Relaxed structures from a DFT study of Au on Mo's site in free-standing monolayer 2H-MoS2

They can include metastable forms and reference structures, such as a clean host or a free molecule. Learned potentials proposed many of the starting structures, and made any amorphous part.

A slab (AuMo35S72, charge +2, net moment 1 μB), relaxed in r2SCAN+rVV10:
108
Lattice="19.0338 0 0 -9.5169 16.4837 0 0 0 19" pbc="T T F"
S -0.018 2.05 7.794
S -7.747 15.44 7.795
S 6.381 1.844 7.904
S 9.535 1.836 7.932
S 3.213 1.853 7.87
S -1.61 4.635 7.902
S 4.788 4.602 7.904
S 7.95 4.589 7.927
S 11.107 4.58 7.942
S 14.26 4.569 7.946
S 1.613 4.668 7.873
S -3.186 7.333 7.931
S 6.359 7.337 7.932
S 9.521 7.327 7.942
S 12.682 7.321 7.939
S -0.002 7.354 7.917
S 3.187 7.351 7.92
S -4.758 10.057 7.931
S -1.586 10.072 7.927
S 1.589 10.081 7.932
S 4.759 10.077 7.945
S 11.087 10.064 7.947
S -6.306 12.77 7.902
S -3.148 12.802 7.917
S 0.009 12.817 7.933
S -4.666 15.544 7.873
S -1.555 15.566 7.92
S 1.59 15.565 7.945
S 12.686 1.829 7.952
S 15.84 1.798 7.979
S 7.929 10.07 7.951
S 3.171 12.819 7.955
S 6.331 12.817 7.994
S 9.479 12.819 7.98
S 4.748 15.556 7.994
S 7.907 15.554 8.074
Au 0.433 0.247 9.274
Mo 4.784 2.761 9.445
Mo 1.606 2.851 9.406
Mo -6.242 16.447 9.406
Mo 6.371 0.007 9.463
Mo 9.521 0.005 9.492
Mo 12.664 0.004 9.519
Mo 14.261 2.744 9.519
Mo 7.944 2.753 9.48
Mo 11.103 2.751 9.503
Mo 17.395 2.827 9.46
Mo 0.008 5.518 9.462
Mo 3.193 5.511 9.463
Mo 6.358 5.501 9.48
Mo 9.522 5.497 9.497
Mo 12.686 5.497 9.502
Mo 15.85 5.505 9.489
Mo -1.591 8.245 9.485
Mo 1.589 8.247 9.482
Mo 4.765 8.241 9.492
Mo 7.935 8.239 9.503
Mo 11.105 8.236 9.502
Mo 14.269 8.237 9.495
Mo -3.171 10.981 9.485
Mo -0.003 10.986 9.49
Mo 3.165 10.983 9.504
Mo 6.337 10.964 9.518
Mo 9.507 10.977 9.519
Mo 12.694 10.972 9.49
Mo 11.148 13.65 9.461
Mo -4.733 13.729 9.462
Mo -1.579 13.735 9.482
Mo 1.579 13.731 9.504
Mo 4.728 13.718 9.543
Mo 7.871 13.712 9.606
Mo 6.293 16.445 9.604
S -0.009 1.894 10.943
S -7.878 15.527 10.944
S 3.176 1.832 10.961
S 6.348 1.842 11.023
S -1.578 4.618 11.037
S 1.603 4.607 11.016
S 4.77 4.575 11.022
S 7.933 4.579 11.045
S -3.174 7.331 11.05
S 0.003 7.332 11.035
S 3.177 7.324 11.038
S -1.589 10.07 11.046
S -6.305 12.806 11.037
S -3.164 12.818 11.035
S -4.723 15.566 11.017
S -1.584 15.571 11.038
S 9.512 1.836 11.052
S 12.672 1.839 11.077
S 15.868 1.86 11.08
S 11.1 4.583 11.06
S 14.27 4.589 11.062
S 6.348 7.318 11.052
S 9.52 7.32 11.06
S 12.689 7.325 11.062
S -4.753 10.067 11.05
S 1.576 10.064 11.051
S 4.744 10.051 11.065
S 7.929 10.054 11.077
S 11.11 10.062 11.062
S -0.012 12.814 11.052
S 3.136 12.798 11.08
S 6.285 12.752 11.111
S 9.547 12.812 11.081
S 4.671 15.549 11.111
S 1.561 15.564 11.065
S 7.74 15.456 11.206

A slab (AuMo35S72, charge +2, net moment 3 μB), relaxed in r2SCAN+rVV10:
108
Lattice="19.0338 0 0 -9.5169 16.4837 0 0 0 19" pbc="T T F"
S 6.352 1.837 7.94
S 9.514 1.834 7.941
S 12.671 1.837 7.944
S -0.04 1.973 7.927
S -1.604 4.641 7.923
S 1.596 4.634 7.928
S 4.768 4.58 7.94
S 7.932 4.578 7.943
S 11.095 4.579 7.943
S 14.257 4.592 7.942
S -3.179 7.34 7.94
S 0.001 7.347 7.941
S 3.18 7.336 7.943
S 6.346 7.321 7.941
S 9.514 7.317 7.943
S 12.684 7.322 7.941
S 11.106 10.049 7.942
S -4.749 10.058 7.94
S -1.58 10.075 7.941
S 1.59 10.077 7.942
S 4.759 10.068 7.944
S 7.928 10.053 7.944
S -6.299 12.773 7.923
S -3.152 12.809 7.941
S 0.007 12.82 7.942
S 3.168 12.817 7.946
S 6.323 12.801 7.933
S -7.825 15.46 7.927
S -4.704 15.547 7.928
S -1.572 15.568 7.943
S 1.583 15.569 7.944
S 4.732 15.557 7.934
S 3.176 1.832 7.951
S 15.828 1.843 7.951
S 9.511 12.785 7.951
S 7.888 15.542 7.991
Mo 6.361 0.003 9.5
Mo 9.52 0.005 9.502
Mo 12.678 0.003 9.504
Mo 15.78 0.004 9.506
Au 0.39 0.223 9.488
Mo 7.932 2.747 9.501
Mo 11.091 2.75 9.502
Mo 1.589 2.844 9.497
Mo 4.769 2.752 9.499
Mo 14.248 2.763 9.503
Mo 17.373 2.851 9.5
Mo -0.001 5.521 9.5
Mo 3.184 5.505 9.5
Mo 6.346 5.494 9.501
Mo 9.513 5.491 9.502
Mo 12.678 5.498 9.502
Mo 15.845 5.517 9.501
Mo -1.589 8.249 9.501
Mo 1.591 8.25 9.501
Mo 4.766 8.239 9.502
Mo 7.928 8.229 9.502
Mo 11.102 8.229 9.502
Mo 14.271 8.238 9.501
Mo -3.166 10.981 9.5
Mo 0.005 10.99 9.501
Mo 3.174 10.986 9.503
Mo 6.343 10.976 9.504
Mo 9.518 10.956 9.502
Mo 12.702 10.962 9.501
Mo 11.158 13.619 9.499
Mo -4.734 13.72 9.499
Mo -1.575 13.734 9.501
Mo 1.585 13.738 9.503
Mo 4.753 13.732 9.505
Mo 7.894 13.662 9.507
Mo -6.257 16.435 9.497
S 3.174 1.831 11.043
S 7.878 15.536 11.029
S 6.35 1.837 11.06
S 9.513 1.834 11.062
S 12.67 1.838 11.062
S 15.829 1.846 11.055
S -0.04 1.963 11.061
S -1.602 4.64 11.077
S 1.595 4.63 11.07
S 4.767 4.579 11.06
S 7.931 4.578 11.06
S 11.095 4.58 11.061
S 14.258 4.593 11.061
S -3.179 7.34 11.061
S 0.001 7.346 11.06
S 3.179 7.334 11.059
S 6.346 7.319 11.063
S 9.515 7.317 11.061
S 12.685 7.322 11.062
S 11.108 10.049 11.061
S -4.749 10.059 11.061
S -1.581 10.075 11.06
S 1.589 10.076 11.061
S 4.758 10.066 11.062
S 7.928 10.052 11.062
S -6.298 12.774 11.076
S -3.153 12.809 11.059
S 0.005 12.82 11.061
S 3.166 12.816 11.06
S 6.321 12.799 11.077
S 9.515 12.784 11.055
S -7.835 15.465 11.061
S -4.707 15.547 11.07
S -1.574 15.568 11.059
S 1.581 15.569 11.061
S 4.729 15.557 11.077

A slab (AuMo35S72, net moment 1 μB), relaxed in r2SCAN+rVV10:
108
Lattice="19.0338 0 0 -9.5169 16.4837 0 0 0 19" pbc="T T F"
S 6.372 1.839 7.94
S 9.529 1.834 7.946
S 12.686 1.829 7.949
S 3.207 1.851 7.945
S -0.014 1.98 7.902
S -1.595 4.63 7.927
S 4.778 4.598 7.94
S 7.944 4.586 7.946
S 11.108 4.581 7.949
S 1.606 4.657 7.918
S -3.179 7.335 7.945
S 3.179 7.348 7.941
S 6.352 7.334 7.946
S 9.522 7.329 7.949
S 12.688 7.325 7.947
S -0.003 7.351 7.941
S -4.753 10.062 7.944
S -1.587 10.072 7.942
S 1.578 10.075 7.943
S 4.744 10.066 7.945
S 7.926 10.071 7.949
S -6.302 12.786 7.925
S -3.151 12.805 7.941
S -0.001 12.813 7.943
S 3.148 12.806 7.946
S -7.804 15.479 7.899
S -4.681 15.546 7.918
S -1.562 15.563 7.94
S 1.577 15.559 7.945
S 15.856 1.807 7.968
S 14.272 4.576 7.95
S 11.099 10.071 7.95
S 6.295 12.782 7.953
S 9.495 12.828 7.969
S 4.712 15.545 7.957
S 7.819 15.493 7.963
Mo 9.522 -0.001 9.503
Au 0.49 0.281 9.456
Mo 11.107 2.749 9.505
Mo 14.266 2.744 9.509
Mo -1.634 2.835 9.496
Mo 4.789 2.765 9.491
Mo 7.947 2.752 9.5
Mo 1.628 2.875 9.483
Mo -3.177 5.51 9.503
Mo 0.005 5.528 9.497
Mo 3.187 5.525 9.497
Mo 6.357 5.505 9.5
Mo 9.525 5.498 9.504
Mo 12.691 5.497 9.505
Mo -1.591 8.25 9.502
Mo 4.759 8.244 9.504
Mo 7.935 8.243 9.506
Mo 11.106 8.241 9.505
Mo 14.273 8.24 9.504
Mo 1.586 8.252 9.501
Mo -6.332 10.976 9.502
Mo -3.167 10.98 9.502
Mo -0.006 10.985 9.503
Mo 3.157 10.98 9.506
Mo 6.321 10.962 9.509
Mo 9.508 10.983 9.508
Mo -7.872 13.649 9.495
Mo -4.726 13.723 9.496
Mo -1.576 13.731 9.501
Mo 1.572 13.727 9.506
Mo 4.716 13.709 9.514
Mo 7.848 13.703 9.522
Mo 6.285 16.437 9.525
Mo -6.213 16.456 9.482
Mo -3.138 16.481 9.496
Mo 3.142 16.477 9.509
S 3.199 1.846 11.024
S -0.011 1.942 11.047
S 9.509 12.829 11.048
S -7.837 15.5 11.048
S 6.364 1.839 11.052
S 9.524 1.834 11.06
S 12.684 1.83 11.066
S 15.861 1.821 11.053
S -1.588 4.626 11.07
S 1.604 4.642 11.066
S 4.775 4.591 11.052
S 7.94 4.584 11.057
S 11.107 4.581 11.061
S 14.273 4.58 11.061
S -3.177 7.335 11.062
S -0.002 7.346 11.059
S 3.177 7.341 11.06
S 6.35 7.33 11.06
S 9.522 7.327 11.061
S 12.689 7.326 11.063
S -4.753 10.065 11.061
S -1.588 10.072 11.063
S 1.576 10.072 11.064
S 4.741 10.061 11.067
S 7.927 10.068 11.066
S 11.103 10.071 11.06
S -6.302 12.794 11.07
S -3.155 12.809 11.058
S -0.005 12.812 11.064
S 3.141 12.802 11.071
S 6.288 12.773 11.075
S 4.697 15.544 11.073
S 7.788 15.478 11.101
S -4.694 15.552 11.065
S -1.569 15.564 11.059
S 1.571 15.559 11.066

A slab (AuMo35S72, net moment 3 μB), relaxed in r2SCAN+rVV10:
108
Lattice="19.0338 0 0 -9.5169 16.4837 0 0 0 19" pbc="T T F"
S 6.372 1.837 7.931
S 9.529 1.833 7.941
S 12.688 1.828 7.946
S 3.207 1.851 7.925
S -0.025 1.992 7.873
S -1.598 4.644 7.911
S 4.778 4.598 7.931
S 7.944 4.585 7.94
S 11.108 4.58 7.945
S 14.272 4.576 7.947
S 1.605 4.656 7.906
S -3.179 7.339 7.94
S 3.18 7.347 7.934
S 6.354 7.334 7.941
S 9.522 7.328 7.946
S 12.688 7.324 7.944
S -0.001 7.354 7.934
S -4.75 10.06 7.94
S -1.585 10.073 7.937
S 1.581 10.076 7.938
S 4.747 10.067 7.942
S 7.929 10.072 7.947
S 11.1 10.07 7.947
S -6.294 12.776 7.912
S -3.148 12.804 7.935
S 0.001 12.813 7.938
S 3.15 12.807 7.944
S -7.803 15.464 7.873
S -4.682 15.543 7.905
S -1.563 15.562 7.934
S 1.576 15.559 7.942
S 15.857 1.8 7.968
S 6.301 12.791 7.954
S 9.489 12.831 7.968
S 4.711 15.543 7.954
S 7.825 15.506 7.968
Au 0.455 0.262 9.402
Mo 9.52 -0.001 9.498
Mo 11.107 2.748 9.502
Mo 14.269 2.744 9.505
Mo 4.786 2.762 9.479
Mo 7.945 2.751 9.494
Mo -1.63 2.855 9.481
Mo 1.627 2.865 9.461
Mo -3.177 5.514 9.497
Mo 0.004 5.527 9.486
Mo 3.185 5.521 9.487
Mo 6.356 5.503 9.494
Mo 9.524 5.497 9.5
Mo 12.691 5.496 9.502
Mo -4.759 8.24 9.501
Mo 4.76 8.243 9.498
Mo 7.935 8.242 9.502
Mo 11.107 8.241 9.502
Mo -1.589 8.251 9.497
Mo 1.588 8.252 9.495
Mo -6.328 10.974 9.497
Mo -3.165 10.98 9.497
Mo -0.004 10.986 9.498
Mo 3.158 10.98 9.502
Mo 6.323 10.964 9.505
Mo 9.512 10.983 9.505
Mo -7.859 13.643 9.482
Mo -4.727 13.722 9.487
Mo -1.576 13.731 9.495
Mo 1.572 13.727 9.502
Mo 4.717 13.711 9.513
Mo 7.85 13.699 9.531
Mo 6.273 16.43 9.529
Mo -6.221 16.458 9.461
Mo -3.142 16.479 9.487
Mo 3.141 16.476 9.505
S 3.191 1.842 11.007
S 6.358 1.837 11.042
S 15.87 1.82 11.045
S -0.021 1.917 11.01
S 4.771 4.586 11.042
S 9.513 12.831 11.046
S -7.867 15.506 11.01
S 9.521 1.833 11.055
S 12.685 1.831 11.062
S -1.585 4.633 11.064
S 1.6 4.628 11.051
S 7.938 4.581 11.052
S 11.106 4.58 11.057
S 14.276 4.581 11.056
S -3.175 7.336 11.057
S 0.001 7.344 11.051
S 3.176 7.336 11.053
S 6.349 7.327 11.055
S 9.521 7.326 11.058
S 12.69 7.325 11.059
S -4.749 10.064 11.058
S -1.586 10.072 11.058
S 1.577 10.07 11.059
S 4.743 10.059 11.062
S 7.929 10.068 11.062
S 11.107 10.071 11.057
S -6.297 12.793 11.065
S -3.155 12.811 11.051
S -0.006 12.813 11.059
S 3.141 12.801 11.067
S 6.288 12.772 11.076
S 4.69 15.541 11.076
S 7.767 15.472 11.127
S -4.707 15.554 11.052
S -1.574 15.564 11.053
S 1.567 15.559 11.062

A slab (AuMo35S72, net moment 1 μB), relaxed in r2SCAN+rVV10:
108
Lattice="19.0338 0 0 -9.5169 16.4837 0 0 0 19" pbc="T T F"
S -7.695 15.479 7.786
S 7.684 15.47 7.779
S 7.92 10.046 7.93
S 11.113 10.047 7.931
S -6.264 12.755 7.893
S -3.139 12.804 7.945
S 3.134 12.802 7.944
S 6.26 12.751 7.891
S 9.517 12.787 7.878
S -4.681 15.563 7.915
S 4.673 15.559 7.911
S 6.351 1.846 7.977
S 9.517 1.837 7.971
S 12.684 1.845 7.975
S 3.164 1.887 8.009
S 15.877 1.884 8.008
S -1.575 4.573 8.031
S 1.577 4.572 8.032
S 4.759 4.588 7.989
S 7.931 4.579 7.975
S 11.104 4.579 7.974
S 14.277 4.587 7.987
S -3.163 7.319 7.979
S 0 7.315 7.995
S 3.162 7.319 7.98
S 6.338 7.315 7.966
S 9.517 7.313 7.959
S 12.696 7.315 7.966
S -4.737 10.048 7.951
S 4.734 10.045 7.95
S -1.578 10.059 7.966
S 1.575 10.058 7.966
S -0.002 12.81 7.957
S -1.566 15.567 7.958
S 1.563 15.567 7.958
S 0.002 1.79 8.121
Au 9.51 15.939 9.24
Mo -7.836 13.687 9.405
Mo 7.832 13.683 9.403
Mo 3.31 0.026 9.485
Mo 9.516 -0.001 9.523
Mo 15.719 0.016 9.478
Mo 7.938 2.75 9.531
Mo 11.098 2.749 9.53
Mo 4.776 2.763 9.549
Mo 14.262 2.761 9.546
Mo 6.35 5.499 9.535
Mo 9.518 5.495 9.527
Mo 12.685 5.498 9.534
Mo -4.757 8.239 9.524
Mo -1.586 8.246 9.539
Mo 1.585 8.246 9.54
Mo 4.756 8.238 9.525
Mo 7.93 8.239 9.509
Mo 11.104 8.239 9.509
Mo -6.333 10.971 9.489
Mo -3.164 10.982 9.512
Mo -0.001 10.987 9.523
Mo 3.161 10.98 9.512
Mo 6.33 10.969 9.488
Mo 9.516 10.978 9.462
Mo -4.73 13.722 9.484
Mo -1.576 13.733 9.514
Mo 1.573 13.732 9.513
Mo 4.726 13.719 9.482
Mo -3.142 16.476 9.517
Mo 3.14 16.475 9.515
Mo -1.595 2.785 9.634
Mo 1.607 2.782 9.633
Mo -3.179 5.512 9.551
Mo 0 5.514 9.581
Mo 3.179 5.513 9.554
S -7.887 15.599 10.901
S 7.878 15.589 10.903
S 7.941 10.085 11.042
S 11.092 10.085 11.043
S -6.331 12.812 11.03
S 6.327 12.809 11.029
S 9.515 12.852 10.957
S 3.214 1.821 11.112
S 6.366 1.823 11.087
S 9.518 1.829 11.086
S 12.671 1.823 11.085
S 15.826 1.816 11.105
S -1.609 4.636 11.142
S 1.61 4.634 11.143
S 4.774 4.593 11.104
S 7.938 4.582 11.088
S 11.098 4.581 11.087
S 14.261 4.59 11.102
S -3.18 7.345 11.097
S 3.179 7.345 11.099
S 6.353 7.336 11.08
S 9.517 7.334 11.071
S 12.681 7.335 11.08
S 0 7.356 11.112
S -4.761 10.076 11.066
S -1.588 10.082 11.084
S 1.586 10.082 11.084
S 4.758 10.075 11.066
S -3.166 12.815 11.061
S -0.001 12.818 11.077
S 3.163 12.813 11.06
S -4.711 15.541 11.07
S 4.708 15.538 11.068
S -1.573 15.559 11.08
S 1.572 15.558 11.079
S -0.001 1.989 11.221

A slab (AuMo35S72, net moment 1 μB), relaxed in r2SCAN+rVV10:
108
Lattice="19.0338 0 0 -9.5169 16.4837 0 0 0 19" pbc="T T F"
S -7.68 15.458 7.831
S 7.637 15.461 7.751
S -6.259 12.751 7.933
S 6.274 12.764 7.917
S 9.522 12.801 7.912
S 4.664 15.558 7.941
S 6.341 1.844 8.011
S 9.512 1.837 8.002
S 12.679 1.845 7.998
S 15.873 1.879 8.013
S -1.578 4.587 8.041
S 4.752 4.575 8.018
S 7.926 4.575 8.003
S 11.099 4.577 7.998
S 14.273 4.587 8.002
S -3.164 7.324 7.996
S 0.002 7.322 8.011
S 3.165 7.318 8.003
S 6.337 7.31 7.99
S 9.515 7.312 7.981
S 12.693 7.315 7.986
S -4.733 10.047 7.973
S 4.737 10.048 7.971
S 7.923 10.049 7.95
S 11.114 10.049 7.954
S -1.574 10.062 7.989
S 1.578 10.06 7.988
S -3.134 12.803 7.974
S 0.002 12.812 7.985
S 3.137 12.803 7.967
S -4.683 15.559 7.974
S -1.567 15.568 7.993
S 1.563 15.568 7.988
S -0.002 1.818 8.13
S 3.149 1.849 8.054
S 1.58 4.58 8.05
Au 9.564 16.009 9.245
Mo -7.838 13.69 9.445
Mo 7.852 13.703 9.433
Mo 15.748 0.004 9.474
Mo -4.756 8.237 9.544
Mo 4.757 8.239 9.546
Mo 7.93 8.239 9.53
Mo 11.102 8.238 9.53
Mo -6.327 10.963 9.515
Mo -3.159 10.978 9.538
Mo 0.003 10.986 9.547
Mo 3.165 10.981 9.535
Mo 6.333 10.971 9.506
Mo 9.518 10.983 9.485
Mo -4.718 13.71 9.524
Mo -1.572 13.73 9.545
Mo 1.578 13.732 9.541
Mo 4.729 13.719 9.503
Mo -6.238 16.466 9.547
Mo 3.142 16.481 9.542
Mo 9.518 0 9.555
Mo 7.932 2.749 9.563
Mo 11.096 2.75 9.557
Mo -1.595 2.799 9.643
Mo 4.761 2.753 9.583
Mo 14.263 2.76 9.561
Mo -3.183 5.515 9.566
Mo -0.001 5.521 9.596
Mo 3.18 5.511 9.578
Mo 6.345 5.494 9.562
Mo 9.515 5.495 9.551
Mo 12.684 5.497 9.554
Mo -1.584 8.247 9.558
Mo 1.586 8.247 9.561
Mo -3.14 16.48 9.553
Mo 1.576 2.794 9.655
S 7.907 15.574 10.925
S 6.336 12.809 11.044
S 9.516 12.852 10.988
S 3.184 1.803 11.14
S 6.356 1.826 11.123
S 9.518 1.832 11.117
S 12.678 1.829 11.11
S 15.836 1.802 11.108
S 4.768 4.587 11.133
S 7.935 4.584 11.116
S 11.098 4.584 11.111
S 14.262 4.587 11.119
S -3.18 7.344 11.116
S 3.181 7.347 11.12
S 6.352 7.337 11.103
S 9.516 7.336 11.093
S 12.681 7.334 11.1
S 0 7.358 11.132
S -4.756 10.069 11.091
S -1.583 10.078 11.107
S 1.59 10.081 11.107
S 4.763 10.077 11.087
S 7.941 10.087 11.062
S 11.091 10.084 11.067
S -6.325 12.796 11.062
S -3.156 12.804 11.096
S 0.006 12.815 11.105
S 3.171 12.813 11.086
S -7.774 15.494 11.085
S -4.698 15.53 11.104
S 4.732 15.545 11.077
S -1.57 15.557 11.112
S 1.579 15.559 11.108
S -0.018 2.016 11.249
S -1.613 4.645 11.155
S 1.602 4.643 11.165

A slab (AuMo35S72, net moment 5 μB), relaxed in r2SCAN+rVV10:
108
Lattice="19.0338 0 0 -9.5169 16.4837 0 0 0 19" pbc="T T F"
S 6.35 1.832 7.944
S 9.516 1.832 7.944
S 12.681 1.832 7.945
S -0.003 1.969 7.908
S -1.595 4.625 7.935
S 1.592 4.624 7.935
S 4.762 4.582 7.944
S 7.931 4.578 7.944
S 11.1 4.578 7.944
S 14.269 4.582 7.945
S -3.177 7.336 7.942
S -0.001 7.345 7.942
S 3.174 7.336 7.942
S 6.345 7.324 7.943
S 9.515 7.323 7.944
S 12.686 7.324 7.944
S -4.751 10.064 7.942
S -1.584 10.073 7.941
S 1.582 10.074 7.942
S 4.749 10.064 7.942
S 7.928 10.066 7.944
S 11.103 10.066 7.944
S -6.309 12.789 7.935
S -3.156 12.809 7.941
S -0.001 12.815 7.942
S 3.153 12.809 7.942
S 6.306 12.79 7.935
S -7.808 15.495 7.904
S -4.714 15.549 7.935
S 4.711 15.549 7.936
S 7.808 15.5 7.909
S -1.576 15.563 7.942
S 1.573 15.563 7.943
S 3.172 1.831 7.957
S 15.859 1.83 7.96
S 9.515 12.819 7.957
Mo 9.515 -0.001 9.501
Mo 7.933 2.747 9.5
Mo 11.098 2.747 9.501
Mo -1.61 2.825 9.502
Mo 1.607 2.823 9.501
Mo 4.766 2.751 9.5
Mo 14.265 2.751 9.502
Mo -3.182 5.513 9.501
Mo -0.001 5.524 9.501
Mo 3.179 5.513 9.5
Mo 6.346 5.495 9.5
Mo 9.515 5.493 9.5
Mo 12.685 5.495 9.501
Mo -1.589 8.25 9.5
Mo 1.586 8.25 9.5
Mo 4.757 8.24 9.5
Mo 7.929 8.237 9.5
Mo 11.102 8.237 9.5
Mo 14.273 8.241 9.5
Mo -6.332 10.971 9.5
Mo -3.166 10.982 9.5
Mo -0.001 10.987 9.5
Mo 3.163 10.982 9.501
Mo 6.329 10.971 9.5
Mo 9.515 10.978 9.5
Mo -7.876 13.677 9.5
Mo -4.732 13.719 9.5
Mo -1.579 13.731 9.501
Mo 1.576 13.731 9.501
Mo 4.729 13.72 9.501
Mo 7.874 13.678 9.502
Au -9.51 16.479 9.5
Mo -6.268 16.463 9.5
Mo -3.153 16.479 9.5
Mo 3.149 16.479 9.501
Mo 6.262 16.462 9.503
S 3.172 1.831 11.044
S 15.859 1.831 11.044
S 9.516 12.819 11.044
S 6.349 1.833 11.056
S 9.515 1.832 11.057
S 12.68 1.832 11.058
S -0.003 1.969 11.095
S -1.595 4.626 11.067
S 1.593 4.624 11.066
S 4.762 4.582 11.056
S 7.931 4.578 11.056
S 11.099 4.579 11.056
S 14.268 4.582 11.057
S -3.177 7.336 11.059
S -0.001 7.345 11.059
S 3.174 7.336 11.058
S 6.345 7.324 11.056
S 9.515 7.323 11.056
S 12.686 7.324 11.057
S -4.752 10.064 11.058
S -1.584 10.074 11.059
S 1.582 10.073 11.059
S 4.749 10.064 11.059
S 7.928 10.065 11.056
S 11.103 10.065 11.056
S -6.308 12.789 11.066
S -3.156 12.808 11.059
S -0.002 12.815 11.06
S 3.153 12.808 11.06
S 6.306 12.789 11.067
S -7.809 15.496 11.096
S -4.715 15.549 11.066
S 4.71 15.549 11.068
S 7.809 15.499 11.095
S -1.577 15.563 11.059
S 1.573 15.563 11.059

A slab (AuMo35S72, charge +1), relaxed in r2SCAN+rVV10:
108
Lattice="19.0338 0 0 -9.5169 16.4837 0 0 0 19" pbc="T T F"
S 7.775 15.476 7.793
S 9.51 1.834 7.928
S 12.669 1.836 7.902
S 15.86 1.866 7.895
S -1.581 4.618 7.943
S 7.93 4.578 7.935
S 11.1 4.583 7.919
S 14.271 4.591 7.919
S -3.174 7.334 7.929
S 0.001 7.334 7.946
S 3.174 7.328 7.941
S 6.344 7.318 7.927
S 9.519 7.32 7.919
S 12.69 7.326 7.919
S -4.753 10.068 7.929
S -1.589 10.072 7.933
S 1.576 10.067 7.927
S 4.742 10.056 7.912
S 7.924 10.052 7.901
S 11.113 10.061 7.918
S -6.31 12.805 7.942
S -3.166 12.818 7.946
S -0.011 12.815 7.927
S 3.141 12.802 7.899
S 6.296 12.762 7.869
S 9.545 12.798 7.893
S -1.585 15.569 7.941
S 1.563 15.563 7.913
S 4.684 15.555 7.869
S 3.167 1.829 8.034
S 6.342 1.84 7.961
S 1.6 4.61 7.967
S 4.764 4.572 7.96
S -4.728 15.565 7.967
S -0.01 1.891 8.057
S -7.893 15.531 8.059
Mo 4.733 13.721 9.434
Mo 7.895 13.713 9.375
Mo 6.309 16.46 9.375
Mo 6.372 0.003 9.517
Mo 9.521 0.002 9.486
Mo 12.666 0.001 9.458
Mo 14.256 2.744 9.458
Mo 4.781 2.76 9.54
Mo 7.941 2.752 9.499
Mo 11.102 2.75 9.474
Mo 17.374 2.822 9.515
Mo -3.182 5.509 9.49
Mo 0.005 5.522 9.52
Mo 3.19 5.517 9.517
Mo 6.354 5.501 9.499
Mo 9.521 5.496 9.481
Mo 12.686 5.498 9.477
Mo -1.592 8.248 9.494
Mo 4.763 8.245 9.485
Mo 7.933 8.238 9.474
Mo 11.104 8.236 9.476
Mo 14.271 8.239 9.484
Mo 1.587 8.251 9.497
Mo -6.337 10.974 9.489
Mo -3.17 10.982 9.494
Mo -0.003 10.988 9.488
Mo 3.165 10.986 9.473
Mo 6.333 10.967 9.458
Mo 9.504 10.972 9.458
Mo 11.127 13.633 9.514
Mo -4.734 13.728 9.519
Mo -1.578 13.733 9.497
Mo 1.58 13.731 9.473
Mo 1.599 2.864 9.587
Mo -6.24 16.437 9.586
Au 0.476 0.28 9.721
S 7.947 15.575 10.882
S 9.534 1.834 11.045
S 12.683 1.827 11.025
S 15.832 1.801 11.001
S 11.106 4.58 11.035
S 14.26 4.569 11.031
S -3.185 7.334 11.048
S 6.355 7.339 11.044
S 9.519 7.327 11.035
S 12.683 7.322 11.038
S -4.758 10.058 11.048
S 1.589 10.085 11.045
S 4.758 10.082 11.032
S 7.923 10.069 11.024
S 11.087 10.063 11.03
S 0.011 12.818 11.045
S 3.175 12.822 11.021
S 6.339 12.823 10.981
S 9.475 12.806 11.001
S 1.593 15.563 11.033
S 4.759 15.561 10.981
S 6.38 1.841 11.076
S 3.212 1.854 11.117
S -1.612 4.628 11.077
S 4.785 4.605 11.076
S 7.948 4.588 11.05
S 1.611 4.682 11.111
S -0.005 7.358 11.062
S 3.186 7.358 11.059
S -1.585 10.074 11.051
S -6.318 12.774 11.077
S -3.149 12.801 11.062
S -4.66 15.538 11.11
S -1.553 15.564 11.059
S -0.016 2.074 11.207
S -7.736 15.436 11.204
